Relaxed crystal structures

La5GaTi4O17 (Pnnm), relaxed in r2SCAN:
{"group": "Pnnm", "cell": {"a": 5.526, "b": 31.035, "c": 3.927}, "sites": [["La", "2a", 0, 0, 0], ["La", "4g", 0.0903, 0.2106, 0], ["La", "4g", 0.5103, 0.0881, 0], ["Ga", "2c", 0, 0.5, 0], ["Ti", "4g", 0.052, 0.3218, 0], ["Ti", "4g", 0.4849, 0.5927, 0], ["O", "2d", 0, 0.5, 0.5], ["O", "4g", -0.0011, 0.9152, 0], ["O", "4g", 0.1652, 0.7246, 0], ["O", "4g", 0.2038, 0.3795, 0], ["O", "4g", 0.2097, 0.5522, 0], ["O", "4g", 0.2859, 0.6389, 0], ["O", "4g", 0.2922, 0.464, 0], ["O", "4g", 0.3182, 0.2886, 0], ["O", "4g", 0.4829, 0.8292, 0]]}

Ga2Ti6O13 (C2/m), relaxed in r2SCAN:
{"group": "C2/m", "cell": {"a": 15.525, "b": 3.752, "c": 9.226, "beta": 100.21}, "sites": [["Ga", "4i", 0.4783, 0, 0.268], ["Ti", "4i", 0.1162, 0, 0.0873], ["Ti", "4i", 0.1702, 0, 0.4355], ["Ti", "4i", 0.2287, 0, 0.7715], ["O", "2a", 0, 0, 0], ["O", "4i", 0.2383, 0, 0.2431], ["O", "4i", 0.0735, 0, 0.2913], ["O", "4i", 0.2969, 0, 0.5725], ["O", "4i", 0.1336, 0, 0.6117], ["O", "4i", 0.3579, 0, 0.8827], ["O", "4i", 0.1687, 0, 0.9174]]}

Ga2O (P-3m1), relaxed in r2SCAN:
{"group": "P-3m1", "cell": {"a": 2.863, "c": 6.657}, "sites": [["O", "1a", 0, 0, 0], ["Ga", "2d", "1/3", "2/3", 0.2195]]}

GaO (P63/mmc), relaxed in r2SCAN:
{"group": "P6_3/mmc", "cell": {"a": 3.078, "c": 12.684}, "sites": [["Ga", "4f", "1/3", "2/3", 0.1522], ["O", "4f", "1/3", "2/3", 0.5972]]}

GaO (P42/m), relaxed in r2SCAN:
{"group": "P4_2/m", "cell": {"a": 6.571, "c": 3.075}, "sites": [["Ga", "4j", 0.3178, -0.0282, 0], ["O", "4j", 0.1585, 0.214, 0]]}

TiO2 (Pbcn), relaxed in r2SCAN:
{"group": "Pbcn", "cell": {"a": 4.532, "b": 5.52, "c": 9.88}, "sites": [["Ti", "4a", 0, 0, 0], ["Ti", "4c", 0, 0.3169, 0.25], ["O", "8d", 0.7818, 0.2657, 0.082], ["O", "8d", 0.2259, 0.0209, 0.1672]]}

TiO2 (Pbcn), relaxed in r2SCAN:
{"group": "Pbcn", "cell": {"a": 4.543, "b": 5.512, "c": 14.862}, "sites": [["Ti", "8d", -0.0003, 0.1416, 0.0839], ["Ti", "4c", 0, 0.4612, 0.25], ["O", "8d", 0.2075, 0.8689, 0.03], ["O", "8d", 0.7852, 0.4114, 0.1374], ["O", "8d", 0.2256, 0.1645, 0.1955]]}

GaO (Pnnm), relaxed in r2SCAN:
{"group": "Pnnm", "cell": {"a": 4.619, "b": 8.335, "c": 3.075}, "sites": [["Ga", "4g", 0.9165, 0.138, 0], ["O", "4g", 0.2098, 0.2985, 0]]}
